Relaxed structures: Im-3m Nb(110) on Fd-3m ZnAl2O4(110)

6 cells of Nb(110) on 1 of ZnAl2O4(110), with [1-1-1] along [1-10]; the film is strained by −0.1% and −0.1% in the plane and +0.2% along its normal. The learned potential PET-MAD placed the film on the substrate, for up to three pairs of terminations. DFT then relaxed up to 6 Å on each side of the interface, with the rest of the substrate held and the rest of the film rigid, and the same atoms of each slab alone.

The interface (Al28Nb30O56Zn14), relaxed in r2SCAN+rVV10:
128
Lattice="5.7 0 0 0 8.0611 0 0 0 44.8" pbc="T T F"
O 2.866 4.608 7.027
O 2.851 1.198 7.511
Al 2.853 3.015 7.558
Zn 2.852 5.989 8.336
O 1.526 2.832 8.784
O 4.173 2.827 8.792
O 1.37 7.19 8.782
O 4.332 7.191 8.784
Al 1.566 0.882 8.852
Al 4.135 0.881 8.857
Zn 5.697 3.913 8.917
O 0.002 0.923 9.843
Al 0.001 7.003 9.985
O 2.848 1.16 10.133
Al 2.848 3.041 10.252
O 2.85 4.896 10.289
O 0 5.151 10.291
Zn 0 1.968 11.556
O 1.558 3.135 11.597
O 4.139 3.135 11.598
Al 1.438 5.068 11.564
Al 4.261 5.068 11.564
O 1.243 6.94 11.569
O 4.456 6.94 11.569
Zn 2.85 7.971 11.635
O 2.85 4.924 12.834
O 0 5.153 12.834
Al 2.85 3.023 12.996
Al 0 7.053 12.996
O 0 0.893 13.158
O 2.85 1.122 13.158
Al 1.425 1.008 14.421
Al 4.275 1.008 14.421
O 1.587 2.908 14.421
O 4.113 2.908 14.421
Zn 0 4.03 14.421
Zn 2.85 6.046 14.421
O 1.263 7.168 14.421
O 4.437 7.168 14.421
O 0 0.893 15.684
O 2.85 1.122 15.684
Al 2.85 3.023 15.846
Al 0 7.053 15.846
O 2.85 4.924 16.008
O 0 5.153 16.008
Zn 2.85 0 17.271
Zn 0 2.015 17.271
O 1.587 3.137 17.271
O 4.113 3.137 17.271
Al 1.425 5.038 17.271
Al 4.275 5.038 17.271
O 1.263 6.939 17.271
O 4.437 6.939 17.271
O 2.85 4.924 18.534
O 0 5.153 18.534
Al 2.85 3.023 18.696
Al 0 7.053 18.696
O 0 0.893 18.858
O 2.85 1.122 18.858
Al 1.425 1.008 20.121
Al 4.275 1.008 20.121
O 1.587 2.908 20.121
O 4.113 2.908 20.121
Zn 0 4.03 20.121
Zn 2.85 6.046 20.121
O 1.263 7.168 20.121
O 4.437 7.168 20.121
O 0 0.893 21.384
O 2.85 1.122 21.384
Al 2.85 3.023 21.546
Al 0 7.053 21.546
O 2.85 4.924 21.708
O 0 5.153 21.708
O 1.578 3.123 22.92
O 4.129 3.125 22.918
Zn 2.852 8.013 22.925
Zn 0.001 1.996 22.987
Al 1.406 5.035 22.99
Al 4.295 5.033 22.987
O 1.251 6.932 23.007
O 4.446 6.928 23.017
O 2.85 4.905 24.206
Al 2.86 2.975 24.264
O 5.696 5.127 24.32
O 2.877 1.091 24.512
Al 5.697 7.006 24.529
O 5.694 0.903 24.603
O 1.565 2.899 25.635
Zn 2.887 6.227 25.584
Al 1.456 0.984 25.724
O 4.106 2.928 25.672
Al 4.274 1.038 25.826
O 1.288 7.228 25.867
O 4.451 7.271 25.938
Zn 0.026 4.135 26.231
Al 2.805 3.396 26.844
O 2.734 1.003 27.092
O 2.991 5.183 27.241
Nb 5.566 7.284 28.176
Nb 2.563 7.249 28.497
Nb 0.74 1.91 28.609
Nb 4.451 4.589 28.747
Nb 3.695 1.875 28.822
Nb 1.517 4.608 28.799
Nb 1.661 0.523 30.878
Nb 4.545 0.502 30.893
Nb 0.714 5.968 30.891
Nb 3.581 5.951 30.937
Nb 2.623 3.237 31.031
Nb 5.477 3.209 30.999
Nb 0.725 1.888 33.232
Nb 3.575 1.888 33.232
Nb 1.675 4.575 33.232
Nb 4.525 4.575 33.232
Nb 2.625 7.262 33.232
Nb 5.475 7.262 33.232
Nb 1.676 0.546 35.58
Nb 4.526 0.546 35.58
Nb 2.626 3.233 35.58
Nb 5.476 3.233 35.58
Nb 0.726 5.92 35.58
Nb 3.576 5.92 35.58
Nb 0.727 1.889 37.809
Nb 3.577 1.889 37.809
Nb 1.677 4.576 37.809
Nb 4.527 4.576 37.809
Nb 2.627 7.263 37.809
Nb 5.476 7.263 37.809

The strained slab of Im-3m Nb(110) alone (Nb30), relaxed in r2SCAN+rVV10:
30
Lattice="5.7 0 0 0 8.0611 0 0 0 22.4" pbc="T T F"
Nb 0.772 1.804 6.653
Nb 3.622 1.804 6.653
Nb 1.722 4.491 6.653
Nb 4.572 4.491 6.653
Nb 2.672 7.178 6.653
Nb 5.522 7.178 6.653
Nb 1.722 0.46 8.885
Nb 4.572 0.46 8.885
Nb 2.672 3.147 8.885
Nb 5.522 3.147 8.885
Nb 0.772 5.834 8.885
Nb 3.622 5.834 8.885
Nb 0.772 1.804 11.198
Nb 3.622 1.804 11.198
Nb 1.722 4.491 11.198
Nb 4.572 4.491 11.198
Nb 2.672 7.178 11.198
Nb 5.522 7.178 11.198
Nb 1.723 0.462 13.546
Nb 4.573 0.462 13.546
Nb 2.673 3.149 13.546
Nb 5.523 3.149 13.546
Nb 0.773 5.836 13.546
Nb 3.623 5.836 13.546
Nb 0.773 1.805 15.774
Nb 3.624 1.805 15.774
Nb 1.724 4.492 15.774
Nb 4.574 4.492 15.774
Nb 2.674 7.179 15.774
Nb 5.524 7.179 15.774
